Relaxed surfaces of Ta5N6 (P63/mcm)

Miller indices refer to the conventional cell with roughly a = 5.2 Å, c = 10.3 Å. A slab's termination, or an adsorbate's site, needn't be the most stable one. Unless it was free, the lattice is the bulk crystal's, which may come from another functional.

A (10-12) slab with N6Ta3 beyond the crystal's formula (48 N and 38 Ta atoms), relaxed in r2SCAN:
86
Lattice="5.1852 0 0 0 13.7571 0 0 0 27.9326" pbc="T T F"
N 4.56 3.853 7.497
N 3.218 10.732 7.497
N 0.84 0.141 7.94
Ta 0.296 2.14 7.948
N 1.752 7.02 7.94
Ta 2.297 9.018 7.948
Ta 0.817 5.104 8.325
Ta 1.776 11.983 8.325
N 1.802 3.141 8.542
N 0.791 10.019 8.542
N 4.385 5.941 9.255
N 3.393 12.819 9.255
Ta 3.491 3.972 9.407
Ta 4.286 10.85 9.407
N 4.474 1.99 9.651
N 3.304 8.869 9.651
Ta 2.64 6.793 9.76
Ta 5.138 13.671 9.76
N 1.746 5.026 10.352
N 0.846 11.905 10.352
Ta 0.97 3.034 10.614
Ta 1.623 9.912 10.614
N 1.675 0.98 10.851
N 0.918 7.859 10.851
Ta 0.048 6.003 11.16
Ta 2.544 12.881 11.16
N 4.388 4.031 11.425
N 3.39 10.909 11.425
Ta 3.456 2.056 11.653
Ta 4.322 8.935 11.653
N 4.279 0.075 11.88
N 3.499 6.954 11.88
N 1.729 2.995 12.616
N 0.863 9.874 12.616
Ta 0.821 1.004 12.855
Ta 1.771 7.882 12.855
N 0.848 5.915 13.118
N 1.745 12.794 13.118
Ta 5.181 3.981 13.381
Ta 2.597 10.86 13.381
N 4.293 2.073 13.676
N 3.485 8.952 13.676
Ta 3.494 0.057 13.966
Ta 4.284 6.936 13.966
N 3.485 4.92 14.257
N 4.293 11.798 14.257
Ta 2.597 3.012 14.551
Ta 5.181 9.89 14.551
N 1.745 1.078 14.814
N 0.848 7.956 14.814
Ta 1.771 5.989 15.077
Ta 0.821 12.868 15.077
N 0.863 3.998 15.317
N 1.729 10.877 15.317
N 4.279 0.039 16.053
N 3.499 6.918 16.053
Ta 4.322 4.937 16.28
Ta 3.456 11.815 16.28
N 3.39 2.962 16.508
N 4.388 9.841 16.508
Ta 2.544 0.99 16.772
Ta 0.048 7.869 16.772
N 0.918 6.013 17.082
N 1.675 12.891 17.082
Ta 1.623 3.959 17.318
Ta 0.97 10.838 17.318
N 0.846 1.967 17.581
N 1.746 8.845 17.581
Ta 5.138 0.2 18.173
Ta 2.64 7.079 18.173
N 3.304 5.003 18.281
N 4.474 11.881 18.281
Ta 4.286 3.021 18.526
Ta 3.491 9.9 18.526
N 3.393 1.052 18.678
N 4.385 7.931 18.678
N 0.791 3.852 19.391
N 1.802 10.731 19.391
Ta 1.776 1.889 19.607
Ta 0.817 8.767 19.607
Ta 2.297 4.853 19.985
N 1.752 6.852 19.993
Ta 0.296 11.732 19.985
N 0.84 13.73 19.993
N 3.218 3.14 20.436
N 4.56 10.018 20.436

A (10-12) slab with N6Ta beyond the crystal's formula (48 N and 36 Ta atoms), relaxed in r2SCAN:
84
Lattice="5.1852 0 0 0 13.7571 0 0 0 27.8358" pbc="T T F"
N 4.027 6.059 7.536
N 3.751 12.938 7.536
N 4.685 1.953 8.086
N 3.092 8.831 8.086
Ta 0.038 0.054 8.307
N 1.455 4.956 8.321
Ta 2.554 6.933 8.307
N 1.138 11.835 8.321
Ta 0.973 3.104 8.899
Ta 1.62 9.983 8.899
N 1.873 0.971 9.099
Ta 5.071 5.863 9.067
N 0.719 7.85 9.099
Ta 2.706 12.741 9.067
N 4.493 3.969 9.763
N 3.285 10.847 9.763
Ta 3.568 2.057 9.871
Ta 4.21 8.935 9.871
N 4.415 0.049 10.131
N 3.363 6.928 10.131
N 1.79 3.05 10.817
N 0.802 9.928 10.817
Ta 0.939 1.003 11.122
Ta 1.653 7.881 11.122
N 0.77 5.937 11.325
N 1.823 12.816 11.325
Ta 0.078 4.061 11.664
Ta 2.515 10.939 11.664
N 4.364 2.077 11.914
N 3.414 8.956 11.914
Ta 3.549 0.056 12.192
Ta 4.228 6.934 12.192
N 3.484 4.9 12.505
N 4.294 11.778 12.505
Ta 2.617 2.97 12.724
Ta 5.161 9.848 12.724
N 1.812 1.058 13.091
N 0.78 7.936 13.091
Ta 1.742 5.99 13.322
Ta 0.851 12.868 13.322
N 0.913 3.989 13.614
N 1.679 10.867 13.614
N 4.272 0.072 14.222
N 3.506 6.951 14.222
Ta 4.335 4.95 14.514
Ta 3.443 11.829 14.514
N 3.373 3.004 14.745
N 4.405 9.882 14.745
Ta 2.568 1.092 15.112
Ta 0.024 7.97 15.112
N 0.891 6.04 15.331
N 1.702 12.919 15.331
Ta 1.636 4.006 15.644
Ta 0.957 10.884 15.644
N 0.821 1.984 15.921
N 1.772 8.862 15.921
Ta 5.108 0.001 16.172
Ta 2.67 6.879 16.172
N 3.363 5.003 16.511
N 4.415 11.881 16.511
Ta 4.246 3.059 16.714
Ta 3.532 9.937 16.714
N 3.395 1.012 17.018
N 4.383 7.89 17.018
N 0.77 4.012 17.704
N 1.822 10.89 17.704
Ta 1.618 2.005 17.965
Ta 0.975 8.883 17.965
N 0.692 0.093 18.072
N 1.9 6.971 18.072
N 3.312 3.09 18.737
N 4.466 9.969 18.737
Ta 2.479 5.077 18.769
Ta 0.114 11.956 18.769
Ta 4.213 0.957 18.937
Ta 3.565 7.836 18.937
Ta 5.147 4.007 19.529
N 4.047 5.984 19.515
Ta 2.631 10.886 19.529
N 3.731 12.862 19.515
N 0.5 2.109 19.749
N 2.093 8.987 19.749
N 1.434 4.881 20.299
N 1.158 11.759 20.299

A (10-12) slab with N4 beyond the crystal's formula (40 N and 30 Ta atoms), relaxed in r2SCAN:
70
Lattice="5.1852 0 0 0 13.7571 0 0 0 25.7754" pbc="T T F"
N 4.403 6.089 7.654
N 3.375 12.967 7.654
N 1.023 1.905 8.241
N 1.57 8.783 8.241
Ta 0.774 6.82 8.372
Ta 1.818 13.698 8.372
N 1.811 4.95 8.639
N 0.782 11.829 8.639
Ta 2.392 3.055 9.02
Ta 0.2 9.934 9.02
N 3.376 1.11 9.314
N 4.402 7.989 9.314
Ta 3.566 5.885 9.429
Ta 4.212 12.763 9.429
N 4.275 3.868 9.749
N 3.502 10.747 9.749
Ta 5.008 1.917 9.925
Ta 2.77 8.795 9.925
N 0.728 0.06 10.346
N 1.864 6.939 10.346
Ta 0.836 5.014 10.605
Ta 1.757 11.892 10.605
N 1.658 3.021 10.835
N 0.934 9.899 10.835
N 4.301 5.926 11.521
N 3.477 12.805 11.521
Ta 3.442 3.933 11.801
Ta 4.336 10.812 11.801
N 4.411 1.987 12.007
N 3.366 8.865 12.007
Ta 5.165 0.011 12.304
Ta 2.613 6.889 12.304
N 1.711 5.014 12.631
N 0.881 11.892 12.631
Ta 0.923 2.989 12.888
Ta 1.67 9.867 12.888
N 1.711 0.964 13.145
N 0.881 7.843 13.145
Ta 5.165 5.967 13.471
Ta 2.613 12.845 13.471
N 4.411 3.991 13.769
N 3.366 10.869 13.769
Ta 3.442 2.044 13.974
Ta 4.336 8.923 13.974
N 4.301 0.052 14.255
N 3.477 6.93 14.255
N 1.658 2.957 14.941
N 0.934 9.835 14.941
Ta 0.836 0.964 15.171
Ta 1.757 7.843 15.171
N 0.728 5.917 15.43
N 1.864 12.796 15.43
Ta 5.008 4.061 15.851
Ta 2.77 10.94 15.851
N 4.275 2.109 16.026
N 3.502 8.988 16.026
Ta 3.566 0.093 16.346
Ta 4.212 6.971 16.346
N 3.376 4.867 16.461
N 4.402 11.746 16.461
Ta 2.392 2.922 16.756
Ta 0.2 9.801 16.756
N 1.811 1.027 17.136
N 0.782 7.906 17.136
Ta 1.818 6.037 17.403
Ta 0.774 12.915 17.403
N 1.023 4.073 17.535
N 1.57 10.951 17.535
N 3.375 6.767 18.122
N 4.403 13.646 18.122

A (10-12) slab with N8Ta3 beyond the crystal's formula (38 N and 28 Ta atoms), relaxed in r2SCAN:
66
Lattice="5.1852 0 0 0 13.7571 0 0 0 25.7754" pbc="T T F"
N 3.329 12.902 7.672
N 1.048 1.87 8.217
N 1.5 8.976 8.264
Ta 1.777 13.63 8.365
N 1.984 4.898 8.687
N 0.677 11.795 8.674
Ta 2.435 3.014 8.987
Ta 0.036 9.858 8.999
N 4.101 7.9 9.054
N 3.41 1.083 9.284
Ta 3.48 6.031 9.548
Ta 4.172 12.744 9.466
N 4.354 3.889 9.7
Ta 2.536 8.8 9.821
N 3.404 10.751 9.837
Ta 5.031 1.908 9.884
N 0.705 0.042 10.346
N 1.876 6.912 10.436
Ta 0.924 5.026 10.527
Ta 1.696 11.852 10.622
N 1.714 3.024 10.801
N 0.812 9.855 10.842
N 4.35 5.971 11.421
N 3.459 12.808 11.554
Ta 3.499 3.952 11.747
Ta 4.284 10.8 11.837
N 4.442 2.002 11.97
N 3.335 8.861 12.043
Ta 0.013 0.056 12.311
Ta 2.663 6.953 12.382
N 1.717 5.024 12.544
N 0.847 11.885 12.658
Ta 0.965 3.007 12.842
Ta 1.628 9.849 12.934
N 1.746 0.971 13.117
N 0.875 7.833 13.232
Ta 5.115 5.903 13.393
Ta 2.58 12.8 13.465
N 4.443 3.995 13.733
N 3.336 10.854 13.806
Ta 3.494 2.056 13.939
Ta 4.279 8.904 14.028
N 4.319 0.048 14.221
N 3.428 6.885 14.354
N 1.781 3.001 14.933
N 0.879 9.832 14.975
Ta 0.897 1.004 15.153
Ta 1.669 7.83 15.248
N 0.716 5.944 15.339
N 1.888 12.814 15.429
N 4.374 2.106 15.938
Ta 2.747 10.949 15.891
Ta 0.056 4.056 15.954
N 3.424 8.967 16.076
Ta 4.298 6.825 16.227
Ta 3.606 0.112 16.31
N 4.368 11.773 16.491
N 3.677 4.956 16.721
Ta 2.557 2.998 16.776
Ta 0.157 9.842 16.789
N 1.916 1.061 17.102
N 0.608 7.959 17.088
Ta 0.816 12.983 17.41
N 1.093 3.88 17.511
N 1.544 10.987 17.559
N 4.449 13.711 18.103

A (10-12) slab with N4Ta beyond the crystal's formula (46 N and 36 Ta atoms), relaxed in r2SCAN:
82
Lattice="5.1852 0 0 0 13.7571 0 0 0 27.8358" pbc="T T F"
N 1.047 2.025 7.528
N 0.697 12.199 7.837
Ta 1.727 0.093 7.871
N 1.859 4.964 8.075
N 3.566 7.863 8.154
N 3.496 1.03 8.392
Ta 2.454 3.135 8.363
Ta 3.323 6.144 8.885
Ta 4.265 12.744 8.861
N 4.298 3.914 9.066
N 3.41 10.83 9.136
Ta 5.056 1.91 9.181
Ta 2.646 8.994 9.428
N 0.856 0.128 9.73
Ta 0.792 5.056 9.904
N 1.721 6.957 9.861
Ta 1.704 11.856 9.906
N 1.68 3.041 10.144
N 0.931 9.909 10.199
N 4.264 5.993 10.809
N 3.447 12.818 10.856
Ta 3.455 3.946 11.126
Ta 4.379 10.803 11.088
N 4.376 1.993 11.291
N 3.406 8.87 11.319
Ta 5.168 0.086 11.592
Ta 2.589 6.908 11.684
N 1.691 5.012 11.924
N 0.87 11.897 11.93
Ta 0.906 2.997 12.175
Ta 1.682 9.875 12.244
N 1.699 0.953 12.481
N 0.878 7.845 12.551
Ta 5.134 5.931 12.745
Ta 2.586 12.765 12.735
N 4.379 3.992 13.091
N 3.429 10.884 13.124
Ta 3.426 2.042 13.295
Ta 4.36 8.922 13.345
N 4.285 0.048 13.532
N 3.5 6.932 13.648
N 1.685 2.993 14.188
N 0.9 9.876 14.303
Ta 0.825 1.002 14.49
Ta 1.759 7.883 14.54
N 0.806 5.933 14.744
N 1.756 12.798 14.712
Ta 0.051 3.993 15.091
Ta 2.599 10.916 15.1
N 4.307 2.079 15.285
N 3.487 8.971 15.354
Ta 3.503 0.05 15.591
Ta 4.279 6.928 15.661
N 3.494 4.912 15.912
N 4.315 11.784 15.906
Ta 2.597 3.017 16.152
Ta 0.018 9.839 16.244
N 1.779 1.055 16.517
N 0.81 7.932 16.544
Ta 1.73 5.979 16.709
Ta 0.806 12.879 16.748
N 0.921 3.931 17.027
N 1.738 10.863 16.98
N 4.254 0.016 17.636
N 3.506 6.884 17.692
Ta 4.393 4.868 17.931
Ta 3.482 11.826 17.929
N 3.464 2.967 17.975
N 4.329 9.796 18.105
Ta 2.539 0.931 18.408
Ta 0.129 8.014 18.655
N 1.775 12.851 18.7
N 0.887 6.011 18.77
Ta 1.862 3.78 18.951
Ta 0.92 10.938 18.974
N 1.689 8.894 19.444
Ta 2.731 6.79 19.473
N 1.619 2.062 19.682
N 3.326 4.961 19.761
Ta 3.458 9.832 19.965
N 4.488 11.483 19.999
N 4.138 7.9 20.308

A (10-12) slab with N2 beyond the crystal's formula (38 N and 30 Ta atoms), relaxed in r2SCAN:
68
Lattice="5.1852 0 0 0 13.7571 0 0 0 25.7754" pbc="T T F"
N 3.362 12.983 7.648
N 1.034 1.93 8.234
N 1.576 8.901 8.183
Ta 1.81 13.722 8.367
N 1.835 5.01 8.592
Ta 0.886 6.96 8.59
N 0.758 11.853 8.635
Ta 2.392 3.102 9.011
Ta 0.154 9.961 9.002
N 4.352 7.914 9.086
N 3.382 1.132 9.3
Ta 4.205 12.784 9.426
Ta 3.511 5.95 9.61
N 4.29 3.895 9.733
N 3.472 10.771 9.766
Ta 5.001 1.944 9.922
Ta 2.725 8.764 9.872
N 0.721 0.078 10.343
N 1.696 6.97 10.414
Ta 0.833 4.987 10.632
Ta 1.752 11.903 10.594
N 1.672 3.016 10.834
N 0.922 9.893 10.804
N 3.478 12.824 11.526
N 4.307 5.899 11.567
Ta 3.45 3.914 11.811
Ta 4.332 10.831 11.787
N 4.407 1.983 12.013
N 3.385 8.872 11.981
Ta 2.612 6.93 12.243
Ta 5.18 0.044 12.306
N 1.701 5.006 12.619
N 0.874 11.895 12.62
Ta 0.922 2.984 12.91
Ta 1.671 9.872 12.866
N 1.718 0.961 13.156
N 0.892 7.85 13.156
Ta 5.166 5.926 13.532
Ta 2.598 12.812 13.469
N 4.392 3.984 13.795
N 3.371 10.873 13.762
Ta 3.446 2.026 13.988
Ta 4.328 8.942 13.965
N 4.3 0.033 14.25
N 3.471 6.958 14.208
N 0.92 9.84 14.941
N 1.67 2.963 14.971
Ta 1.76 7.869 15.143
Ta 0.841 0.953 15.182
N 0.897 5.886 15.362
N 1.872 12.778 15.432
Ta 5.053 4.092 15.903
Ta 2.777 10.912 15.853
N 4.306 2.086 16.01
N 3.488 8.962 16.043
Ta 4.267 6.907 16.166
Ta 3.573 0.073 16.349
N 4.396 11.724 16.475
N 3.426 4.942 16.689
Ta 2.438 2.895 16.774
Ta 0.201 9.754 16.764
N 1.834 1.003 17.141
Ta 1.707 5.896 17.185
N 0.758 7.846 17.184
Ta 0.782 12.891 17.409
N 1.559 10.926 17.541
N 1.016 3.955 17.592
N 4.415 13.63 18.127

A (10-12) slab with N6Ta beyond the crystal's formula (48 N and 36 Ta atoms), relaxed in r2SCAN:
84
Lattice="5.1852 0 0 0 13.7571 0 0 0 29.177" pbc="T T F"
N 3.409 12.998 7.621
N 1.017 1.971 8.213
Ta 1.844 0.004 8.332
N 0.83 12.047 8.668
N 1.85 4.975 8.775
N 3.551 7.863 8.827
Ta 2.393 3.083 9.024
N 3.4 1.172 9.265
Ta 4.262 12.713 9.324
Ta 3.302 6.145 9.552
N 4.268 3.937 9.756
N 3.446 10.834 9.816
Ta 5.01 1.959 9.885
Ta 2.657 9.031 10.091
N 0.745 0.148 10.351
Ta 1.718 11.896 10.532
Ta 0.796 5.066 10.581
N 1.741 6.95 10.557
N 1.657 3.068 10.832
N 0.954 9.924 10.881
N 4.246 6.009 11.496
N 3.471 12.841 11.499
Ta 3.436 3.97 11.805
Ta 4.406 10.813 11.768
N 4.393 2.011 11.989
N 3.42 8.887 11.983
Ta 5.175 0.045 12.223
Ta 2.577 6.976 12.391
N 1.703 5.034 12.612
N 0.872 11.893 12.603
Ta 0.897 3.01 12.864
Ta 1.692 9.883 12.918
N 1.685 0.962 13.162
N 0.871 7.86 13.217
Ta 5.162 5.924 13.42
Ta 2.586 12.746 13.366
N 4.364 4.006 13.77
N 3.431 10.88 13.805
Ta 3.422 2.046 13.958
Ta 4.368 8.932 14.019
N 4.271 0.055 14.19
N 3.502 6.924 14.311
N 1.683 3.001 14.866
N 0.914 9.87 14.987
Ta 0.817 0.993 15.158
Ta 1.763 7.879 15.219
N 0.822 5.918 15.407
N 1.754 12.801 15.372
Ta 0.023 4.001 15.757
Ta 2.6 10.935 15.811
N 4.314 2.065 15.96
N 3.501 8.963 16.015
Ta 3.493 0.042 16.259
Ta 4.288 6.915 16.313
N 3.482 4.891 16.565
N 4.313 11.789 16.574
Ta 2.609 2.949 16.786
Ta 0.01 9.879 16.954
N 1.766 1.037 17.194
N 0.792 7.914 17.188
Ta 1.75 5.955 17.372
Ta 0.779 12.868 17.409
N 0.939 3.916 17.681
N 1.714 10.84 17.678
N 4.231 0.001 18.296
N 3.529 6.857 18.345
N 3.444 2.974 18.62
Ta 4.389 4.858 18.596
Ta 3.468 11.785 18.645
N 4.44 9.777 18.826
Ta 2.528 0.894 19.086
Ta 0.175 7.966 19.292
N 0.917 5.988 19.421
N 1.739 12.848 19.361
Ta 1.883 3.78 19.625
N 1.785 8.752 19.912
Ta 0.923 10.968 19.853
Ta 2.792 6.842 20.153
N 1.634 2.062 20.35
N 3.335 4.95 20.402
N 4.355 11.635 20.509
Ta 3.341 9.921 20.845
N 4.168 7.953 20.964
N 1.777 10.683 21.556

A (10-12) slab with N4Ta beyond the crystal's formula (46 N and 36 Ta atoms), relaxed in r2SCAN:
82
Lattice="5.1852 0 0 0 13.7571 0 0 0 27.9326" pbc="T T F"
N 0.723 13.578 7.471
N 3.427 2.676 7.891
N 4.459 9.957 7.853
Ta 4.959 11.926 7.971
Ta 4.534 1.117 8.339
N 4.436 6.456 8.424
Ta 3.569 8.227 8.423
N 3.442 12.948 8.548
N 1.765 8.801 9.218
N 0.897 1.974 9.298
Ta 1.735 -0.001 9.443
Ta 2.642 3.085 9.528
Ta 0.853 6.837 9.494
N 1.807 4.975 9.686
N 0.782 11.81 9.693
Ta 0.085 9.756 9.827
N 3.509 1.165 10.186
N 4.354 7.963 10.43
Ta 3.524 5.95 10.52
Ta 4.263 12.855 10.606
N 4.24 3.933 10.783
N 3.518 10.798 10.877
Ta 2.657 8.911 11.138
Ta 0.006 2.144 11.192
N 0.833 0.116 11.434
N 1.804 6.96 11.462
Ta 0.838 4.999 11.658
Ta 1.76 11.871 11.667
N 1.684 3.02 11.906
N 0.926 9.895 11.892
N 4.296 5.924 12.596
N 3.469 12.816 12.632
Ta 3.394 3.933 12.838
Ta 4.373 10.822 12.863
N 4.331 1.963 13.094
N 3.429 8.847 13.121
Ta 0.014 0.031 13.342
Ta 2.602 6.891 13.379
N 1.686 5.01 13.685
N 0.905 11.885 13.676
Ta 0.888 2.989 13.972
Ta 1.705 9.867 13.961
N 0.906 7.846 14.248
N 1.688 0.971 14.257
Ta 5.176 5.965 14.554
Ta 2.579 12.826 14.591
N 4.349 4.009 14.812
N 3.447 10.893 14.839
Ta 3.405 2.034 15.07
Ta 4.384 8.923 15.094
N 4.309 0.04 15.301
N 3.482 6.932 15.336
N 1.667 2.961 16.041
N 0.909 9.836 16.027
Ta 0.833 0.985 16.265
Ta 1.754 7.857 16.275
N 0.789 5.896 16.471
N 1.76 12.741 16.499
Ta 2.586 10.712 16.741
Ta 5.121 3.945 16.794
N 4.259 2.058 17.055
N 3.538 8.923 17.15
Ta 3.515 0.002 17.327
Ta 4.254 6.906 17.412
N 3.423 4.894 17.503
N 4.269 11.692 17.746
Ta 2.507 3.1 18.106
N 1.811 1.046 18.24
N 0.786 7.881 18.247
Ta 1.739 6.019 18.439
Ta 5.136 9.772 18.405
Ta 0.858 12.858 18.49
N 1.695 10.882 18.635
N 0.827 4.055 18.715
N 4.336 13.665 19.384
Ta 4.209 4.629 19.509
N 3.342 6.4 19.508
Ta 3.244 11.739 19.594
Ta 2.819 0.93 19.961
N 4.351 10.181 20.042
N 3.318 2.899 20.079
N 1.87 13.035 20.462

A (10-12) slab with N6Ta3 beyond the crystal's formula (48 N and 38 Ta atoms), relaxed in r2SCAN:
86
Lattice="5.1852 0 0 0 13.7571 0 0 0 27.8358" pbc="T T F"
N 4.075 6.097 7.544
N 3.66 12.818 7.514
N 3.229 8.95 7.941
Ta 4.288 10.855 7.911
N 4.578 2.018 8.026
Ta 5.083 0.171 8.326
N 1.504 4.997 8.345
Ta 2.607 6.971 8.298
N 0.861 11.821 8.38
Ta 0.934 3.117 8.89
N 1.778 0.981 9.04
Ta 1.627 9.892 8.961
Ta 5.113 5.877 9.094
N 0.794 7.835 9.142
Ta 2.483 12.712 9.161
N 3.469 10.91 9.731
N 4.46 4.015 9.758
Ta 3.495 2.117 9.876
Ta 4.295 8.901 9.961
N 4.304 0.091 10.113
N 3.396 6.934 10.135
N 1.77 3.059 10.812
N 0.833 9.856 10.888
Ta 0.901 1.021 11.092
Ta 1.691 7.854 11.157
N 1.799 12.818 11.278
N 0.778 5.921 11.354
Ta 2.554 10.896 11.57
Ta 0.085 4.035 11.652
N 4.325 2.085 11.892
N 3.446 8.945 11.962
Ta 3.526 0.062 12.16
Ta 4.242 6.911 12.239
N 3.489 4.897 12.535
N 4.296 11.789 12.468
Ta 2.589 2.993 12.73
Ta 5.171 9.899 12.786
N 1.807 1.069 13.072
N 0.795 7.934 13.102
Ta 0.845 12.881 13.291
Ta 1.747 5.969 13.355
N 0.906 3.983 13.643
N 1.696 10.892 13.55
N 4.279 0.078 14.193
N 3.489 6.927 14.286
Ta 4.34 4.937 14.545
Ta 3.438 11.849 14.48
N 4.39 9.885 14.734
N 3.379 2.992 14.764
Ta 0.015 7.92 15.049
Ta 2.596 1.069 15.106
N 1.696 12.921 15.3
N 0.89 6.03 15.368
Ta 0.944 10.907 15.597
Ta 1.659 3.999 15.676
N 0.86 1.976 15.944
N 1.739 8.874 15.874
Ta 5.1 0.027 16.184
Ta 2.632 6.923 16.266
N 4.407 11.898 16.481
N 3.387 5 16.557
Ta 4.284 3.041 16.743
Ta 3.495 9.965 16.679
N 4.352 7.962 16.948
N 3.415 1.002 17.023
N 0.881 3.971 17.723
N 1.789 10.884 17.701
Ta 0.89 8.917 17.875
Ta 1.691 1.944 17.96
N 0.726 0.047 18.078
N 1.716 6.909 18.105
Ta 2.702 5.106 18.675
N 4.391 9.984 18.694
Ta 0.072 11.941 18.741
N 3.407 3.081 18.796
Ta 4.251 0.944 18.946
Ta 3.559 7.926 18.875
Ta 0.102 3.89 19.51
N 4.324 5.997 19.455
Ta 2.578 10.848 19.538
N 3.681 12.821 19.491
N 0.607 2.044 19.81
Ta 0.897 6.964 19.925
N 1.957 8.868 19.895
N 1.526 5.001 20.322
N 1.111 11.721 20.292

A (10-12) slab with N8Ta4 beyond the crystal's formula (44 N and 34 Ta atoms), relaxed in r2SCAN:
78
Lattice="5.1852 0 0 0 13.7571 0 0 0 27.9326" pbc="T T F"
N 0.804 0.008 7.482
N 4.641 10.192 7.813
N 3.472 2.81 7.93
Ta 5.018 12.105 7.897
Ta 4.569 1.24 8.365
N 3.473 13.069 8.507
N 0.927 2.061 9.349
N 1.581 8.779 9.286
Ta 1.76 0.079 9.446
Ta 2.669 3.155 9.568
Ta 5.047 9.72 9.562
N 0.745 11.847 9.64
N 1.855 5.064 9.65
Ta 0.852 6.885 9.664
N 4.233 7.844 10.072
N 3.527 1.22 10.196
Ta 4.264 12.888 10.581
Ta 3.518 5.967 10.692
N 4.251 3.949 10.85
N 3.5 10.794 10.808
Ta 2.543 8.915 11
Ta 0.015 2.157 11.247
N 0.833 0.128 11.432
N 1.685 6.986 11.466
Ta 1.754 11.882 11.617
Ta 0.831 4.982 11.731
N 0.92 9.912 11.834
N 1.691 3.022 11.953
N 3.469 12.819 12.606
N 4.314 5.9 12.663
Ta 4.371 10.818 12.796
Ta 3.394 3.91 12.899
N 3.433 8.854 13.048
N 4.323 1.959 13.146
Ta 2.603 6.93 13.324
Ta 0.004 0.031 13.352
N 0.905 11.892 13.637
N 1.684 5.007 13.725
Ta 1.704 9.878 13.902
Ta 0.889 2.978 14.03
N 0.908 7.849 14.208
N 1.687 0.964 14.296
Ta 5.175 5.927 14.608
Ta 2.589 12.825 14.58
N 3.455 10.897 14.786
N 4.345 4.002 14.885
Ta 4.384 8.946 15.033
Ta 3.407 2.038 15.137
N 4.309 0.037 15.327
N 3.464 6.956 15.269
N 0.901 9.834 15.98
N 1.673 2.944 16.098
Ta 1.761 7.874 16.201
Ta 0.838 0.974 16.316
N 0.908 5.87 16.467
N 1.76 12.728 16.501
Ta 2.578 10.699 16.686
Ta 0.05 3.941 16.932
N 4.277 2.063 17.125
N 3.527 8.907 17.083
Ta 4.26 6.889 17.24
Ta 3.514 13.725 17.352
N 4.251 11.636 17.737
N 3.545 5.012 17.861
N 1.848 1.009 18.292
Ta 1.741 5.971 18.268
N 0.737 7.792 18.283
Ta 2.731 3.136 18.371
Ta 5.109 9.701 18.364
Ta 0.833 12.777 18.487
N 1.012 4.078 18.646
N 1.665 10.796 18.584
N 4.305 13.544 19.426
Ta 3.209 11.616 19.568
Ta 2.76 0.751 20.035
N 4.306 10.047 20.003
N 3.137 2.665 20.119
N 1.789 12.848 20.451

A (10-12) slab (36 N and 30 Ta atoms), relaxed in r2SCAN:
66
Lattice="5.1852 0 0 0 13.7571 0 0 0 24.4342" pbc="T T F"
N 4.155 5.987 7.504
N 3.623 12.866 7.504
N 4.451 2.105 7.917
Ta 3.486 4.046 7.918
N 3.327 8.983 7.917
Ta 4.292 10.924 7.918
Ta 5.033 0.198 8.322
Ta 2.745 7.076 8.322
N 1.763 5.002 8.416
N 0.829 11.88 8.416
Ta 0.929 3.032 8.93
Ta 1.663 9.91 8.93
N 1.727 0.974 9.077
N 0.865 7.853 9.077
Ta 0.134 5.85 9.194
Ta 2.459 12.729 9.194
N 4.305 4.046 9.747
N 3.473 10.925 9.747
Ta 3.427 2.062 9.949
Ta 4.351 8.94 9.949
N 4.274 0.078 10.13
N 3.504 6.957 10.13
N 1.711 2.982 10.886
N 0.882 9.861 10.886
Ta 0.862 0.998 11.123
Ta 1.731 7.876 11.123
N 0.796 5.938 11.314
N 1.797 12.817 11.314
Ta 0.015 4.024 11.59
Ta 2.578 10.903 11.59
N 4.299 2.076 11.936
N 3.479 8.955 11.936
Ta 3.515 0.057 12.217
Ta 4.263 6.936 12.217
N 3.479 4.917 12.499
N 4.299 11.795 12.499
Ta 2.578 2.969 12.844
Ta 0.015 9.847 12.844
N 1.797 1.055 13.12
N 0.796 7.934 13.12
Ta 1.731 5.995 13.311
Ta 0.862 12.874 13.311
N 0.882 4.011 13.548
N 1.711 10.89 13.548
N 4.274 0.036 14.304
N 3.504 6.915 14.304
Ta 4.351 4.931 14.486
Ta 3.427 11.81 14.486
N 3.473 2.947 14.687
N 4.305 9.826 14.687
Ta 2.459 1.143 15.24
Ta 0.134 8.022 15.24
N 0.865 6.019 15.357
N 1.727 12.897 15.357
Ta 1.663 3.961 15.505
Ta 0.929 10.84 15.505
N 0.829 1.991 16.018
N 1.763 8.87 16.018
Ta 2.745 6.795 16.112
Ta 5.033 13.674 16.112
Ta 4.292 2.947 16.517
N 3.327 4.888 16.517
Ta 3.486 9.826 16.517
N 4.451 11.767 16.517
N 3.623 1.006 16.93
N 4.155 7.884 16.93
